Relaxed structures: Fm-3m SrS(100) on Pm-3m SrTiO3(110)

6 cells of SrS(100) on 5 of SrTiO3(110), with [01-3] along [1-1-2]; the film is strained by +2.4% and −3.5% in the plane and +0.4% along its normal. The learned potential PET-MAD placed the film on the substrate, for up to three pairs of terminations. DFT then relaxed up to 6 Å on each side of the interface, with the rest of the substrate held and the rest of the film rigid, and the same atoms of each slab alone.

The interface (105 O, 36 S, 71 Sr and 35 Ti atoms), relaxed in r2SCAN+rVV10:
247
Lattice="-7.804 5.5182 0 -3.902 -11.0365 0 0 0 50.4" pbc="T T F"
O -9.752 -6.598 7.171
O -5.85 -6.598 7.171
O -9.752 -1.08 7.171
O -5.85 -1.08 7.171
O -1.948 -1.08 7.171
O -3.9 -8.435 8.076
O -7.802 -2.916 8.076
O -3.9 -2.917 8.076
O -7.802 2.602 8.076
O -3.9 2.602 8.076
Ti -5.852 -8.003 8.199
Ti -9.754 -2.485 8.199
Ti -5.852 -2.485 8.199
Ti -1.95 -2.485 8.199
Ti -5.852 3.033 8.199
Sr -3.9 -10.961 8.253
Sr -7.802 -5.443 8.253
Sr -3.901 -5.443 8.253
Sr -7.802 0.075 8.253
Sr -3.901 0.075 8.253
O -9.754 -4.315 9.489
O -5.852 -4.315 9.489
O -1.95 -4.316 9.489
O -5.852 1.203 9.489
O -1.95 1.203 9.489
O -5.853 -7.072 9.749
O -9.755 -1.554 9.749
O -5.853 -1.554 9.749
O -1.951 -1.554 9.749
O -5.853 3.964 9.749
Sr -7.803 -8.243 11.023
Sr -3.901 -8.243 11.023
Ti -9.753 -5.453 10.977
O -7.804 -5.535 10.984
Ti -5.851 -5.453 10.977
O -3.902 -5.535 10.984
Ti -1.949 -5.453 10.977
Sr -7.803 -2.725 11.023
Sr -3.901 -2.725 11.023
O -7.804 -0.017 10.984
O -3.902 -0.017 10.984
Ti -5.851 0.065 10.977
Ti -1.949 0.065 10.977
Sr -7.803 2.793 11.023
O -7.804 5.501 10.984
O -5.853 -6.898 12.369
O -9.755 -4.139 12.369
O -5.853 -4.139 12.369
O -1.951 -4.139 12.369
O -9.755 -1.38 12.369
O -5.853 -1.38 12.369
O -1.951 -1.38 12.369
O -5.853 1.38 12.369
O -1.951 1.38 12.369
O -5.853 4.139 12.369
Ti -5.853 -8.277 13.749
O -3.902 -8.277 13.749
Sr -7.804 -5.518 13.749
Sr -3.902 -5.518 13.749
Ti -9.755 -2.759 13.749
O -7.804 -2.759 13.749
Ti -5.853 -2.759 13.749
O -3.902 -2.759 13.749
Ti -1.951 -2.759 13.749
Sr -7.804 0 13.749
Sr -3.902 0 13.749
Sr 0 0 13.749
O -7.804 2.759 13.749
Ti -5.853 2.759 13.749
O -3.902 2.759 13.749
O -5.853 -6.898 15.128
O -9.755 -4.139 15.128
O -5.853 -4.139 15.128
O -1.951 -4.139 15.128
O -9.755 -1.38 15.128
O -5.853 -1.38 15.128
O -1.951 -1.38 15.128
O -5.853 1.38 15.128
O -1.951 1.38 15.128
O -5.853 4.139 15.128
Sr -3.902 -8.277 16.508
Ti -9.755 -5.518 16.508
O -7.804 -5.518 16.508
Ti -5.853 -5.518 16.508
O -3.902 -5.518 16.508
Ti -1.951 -5.518 16.508
Sr -7.804 -2.759 16.508
Sr -3.902 -2.759 16.508
O -7.804 0 16.508
Ti -5.853 0 16.508
O -3.902 0 16.508
Ti -1.951 0 16.508
O 0 0 16.508
Sr -7.804 2.759 16.508
Sr -3.902 2.759 16.508
O -5.853 -6.898 17.888
O -9.755 -4.139 17.888
O -5.853 -4.139 17.888
O -1.951 -4.139 17.888
O -9.755 -1.38 17.888
O -5.853 -1.38 17.888
O -1.951 -1.38 17.888
O -5.853 1.38 17.888
O -1.951 1.38 17.888
O -5.853 4.139 17.888
Ti -5.853 -8.277 19.267
O -3.902 -8.277 19.267
Sr -7.804 -5.518 19.267
Sr -3.902 -5.518 19.267
Ti -9.755 -2.759 19.267
O -7.804 -2.759 19.267
Ti -5.853 -2.759 19.267
O -3.902 -2.759 19.267
Ti -1.951 -2.759 19.267
Sr -7.804 0 19.267
Sr -3.902 0 19.267
Sr 0 0 19.267
O -7.804 2.759 19.267
Ti -5.853 2.759 19.267
O -3.902 2.759 19.267
O -9.754 -6.861 20.571
O -5.891 -6.904 20.584
O -9.733 -1.371 20.6
O -5.867 -1.372 20.606
O -1.926 -1.363 20.598
O -5.811 -9.653 20.7
O -9.802 -4.114 20.703
O -5.832 -4.112 20.703
O -1.95 -4.118 20.731
O -5.873 1.402 20.705
Sr -3.898 2.748 21.904
Sr -7.806 2.77 21.918
Sr -3.884 -8.249 22.014
O -3.918 -5.636 21.967
Ti -9.734 -5.464 22.011
O -7.812 -5.478 21.997
Sr -3.917 -2.804 21.972
O -3.881 -0.007 21.958
Ti -1.95 0.022 22.002
Ti -1.984 -5.542 22.096
Ti -5.838 -5.448 22.066
Sr -7.782 -2.748 22.065
O -7.808 -0.027 22.101
Ti -5.844 0.006 22.056
O -7.802 5.416 22.085
O -5.978 -7.084 23.208
O -5.729 3.929 23.178
O -9.71 -1.622 23.276
O -5.74 -1.624 23.283
O -2.118 -1.583 23.272
O -5.786 1.096 23.544
O -1.917 1.171 23.547
O -5.801 -4.388 23.573
O -2.143 -4.407 23.612
O -9.742 -4.338 23.552
O -7.804 2.504 24.463
Ti -5.851 2.863 24.616
Ti -5.931 -8.1 24.661
Sr -11.665 -5.408 24.723
Ti -1.87 -2.652 24.709
O -3.961 -8.309 24.779
Sr -7.902 -5.505 24.75
Sr -3.738 -0.013 24.76
Sr -7.853 0.053 24.75
O -3.927 2.498 24.807
O -7.712 -2.856 24.924
Ti -9.785 -2.597 24.909
Ti -5.829 -2.39 24.96
Sr -4.007 -5.505 25.086
O -3.943 -2.919 25.283
O -9.728 -1.104 25.842
O -5.784 -0.82 25.789
O -6.091 4.137 25.796
O -6.036 -6.828 25.916
O -1.602 -1.409 25.9
S -10.026 -4.004 27.191
S -8.296 1.502 27.905
Sr -3.365 -2.783 27.976
Sr -7.316 4.278 27.953
Sr -5.5 -8.255 28.117
S -4.244 -5.594 28.238
Sr -9.246 -1.243 28.203
S -2.555 0.07 28.191
Sr -5.45 0.603 28.22
Sr -7.216 -4.945 28.314
S -6.351 -2.245 28.336
S -8.354 -7.619 28.388
S -5.291 -8.443 31.148
S -3.362 -2.923 31.149
Sr -2.445 -0.155 31.134
Sr -8.315 1.629 31.113
S -7.348 4.407 31.094
Sr -8.327 -7.602 31.222
Sr -4.339 -5.675 31.181
S -7.358 -4.831 31.222
Sr -6.311 -2.085 31.217
S -9.27 -1.172 31.192
S -5.426 0.686 31.209
Sr -10.256 -3.913 31.261
Sr -5.366 -8.484 34.194
S -8.293 -7.565 34.194
S -4.391 -5.725 34.194
Sr -7.317 -4.806 34.194
S -10.244 -3.886 34.194
Sr -3.415 -2.966 34.194
S -6.342 -2.046 34.194
Sr -9.268 -1.127 34.194
S -2.44 -0.207 34.194
Sr -5.366 0.713 34.194
S -8.293 1.633 34.194
Sr -7.317 4.392 34.194
S -5.366 -8.484 37.219
Sr -8.293 -7.565 37.219
Sr -4.391 -5.725 37.219
S -7.317 -4.806 37.219
Sr -10.244 -3.886 37.219
S -3.415 -2.966 37.219
Sr -6.342 -2.046 37.219
S -9.268 -1.127 37.219
Sr -2.44 -0.207 37.219
S -5.366 0.713 37.219
Sr -8.293 1.633 37.219
S -7.317 4.392 37.219
Sr -5.36 -8.484 40.245
S -8.29 -7.561 40.228
S -4.388 -5.721 40.228
Sr -7.311 -4.805 40.245
S -10.241 -3.882 40.228
Sr -3.409 -2.966 40.245
S -6.339 -2.042 40.228
Sr -9.262 -1.126 40.245
S -2.437 -0.203 40.228
Sr -5.36 0.713 40.245
S -8.29 1.636 40.228
Sr -7.311 4.392 40.245
S -5.361 -8.485 43.238
Sr -8.288 -7.566 43.191
Sr -4.386 -5.726 43.191
S -7.312 -4.806 43.238
Sr -10.239 -3.887 43.191
S -3.41 -2.966 43.238
Sr -6.337 -2.048 43.191
S -9.263 -1.127 43.238
Sr -2.435 -0.208 43.191
S -5.361 0.713 43.238
Sr -8.288 1.631 43.191
S -7.312 4.391 43.238

The strained slab of Fm-3m SrS(100) alone (36 S and 36 Sr atoms), relaxed in r2SCAN+rVV10:
72
Lattice="-7.804 5.5182 0 -3.902 -11.0365 0 0 0 28.8" pbc="T T F"
Sr -5.359 -8.482 6.916
S -8.286 -7.563 6.869
S -4.384 -5.721 6.868
Sr -7.308 -4.804 6.918
S -10.237 -3.887 6.865
Sr -3.408 -2.964 6.917
S -6.335 -2.044 6.869
Sr -9.261 -1.126 6.916
S -2.433 -0.204 6.868
Sr -5.359 0.714 6.917
S -8.286 1.635 6.868
Sr -7.312 4.393 6.917
S -5.363 -8.48 9.881
Sr -8.289 -7.561 9.863
Sr -4.386 -5.722 9.864
S -7.314 -4.801 9.881
Sr -10.24 -3.882 9.862
S -3.412 -2.961 9.881
Sr -6.337 -2.043 9.864
S -9.265 -1.122 9.881
Sr -2.436 -0.203 9.864
S -5.364 0.718 9.882
Sr -8.289 1.636 9.864
S -7.314 4.396 9.881
Sr -5.365 -8.48 12.892
S -8.291 -7.56 12.892
S -4.389 -5.721 12.892
Sr -7.316 -4.801 12.892
S -10.242 -3.881 12.892
Sr -3.414 -2.961 12.892
S -6.34 -2.042 12.892
Sr -9.267 -1.122 12.892
S -2.438 -0.202 12.892
Sr -5.365 0.717 12.892
S -8.291 1.637 12.892
Sr -7.316 4.396 12.892
S -5.365 -8.48 15.917
Sr -8.291 -7.56 15.917
Sr -4.389 -5.721 15.917
S -7.316 -4.801 15.917
Sr -10.242 -3.881 15.917
S -3.414 -2.961 15.917
Sr -6.34 -2.042 15.917
S -9.267 -1.122 15.917
Sr -2.438 -0.202 15.917
S -5.365 0.717 15.917
Sr -8.291 1.637 15.917
S -7.316 4.396 15.917
Sr -5.358 -8.48 18.942
S -8.288 -7.556 18.926
S -4.386 -5.717 18.926
Sr -7.309 -4.801 18.942
S -10.239 -3.877 18.926
Sr -3.407 -2.961 18.942
S -6.337 -2.038 18.926
Sr -9.26 -1.122 18.942
S -2.435 -0.198 18.926
Sr -5.358 0.717 18.942
S -8.288 1.641 18.926
Sr -7.309 4.396 18.942
S -5.359 -8.48 21.935
Sr -8.286 -7.561 21.889
Sr -4.384 -5.722 21.889
S -7.31 -4.801 21.935
Sr -10.237 -3.882 21.889
S -3.408 -2.962 21.935
Sr -6.335 -2.043 21.889
S -9.261 -1.122 21.935
Sr -2.433 -0.204 21.889
S -5.359 0.717 21.935
Sr -8.286 1.636 21.889
S -7.31 4.396 21.935
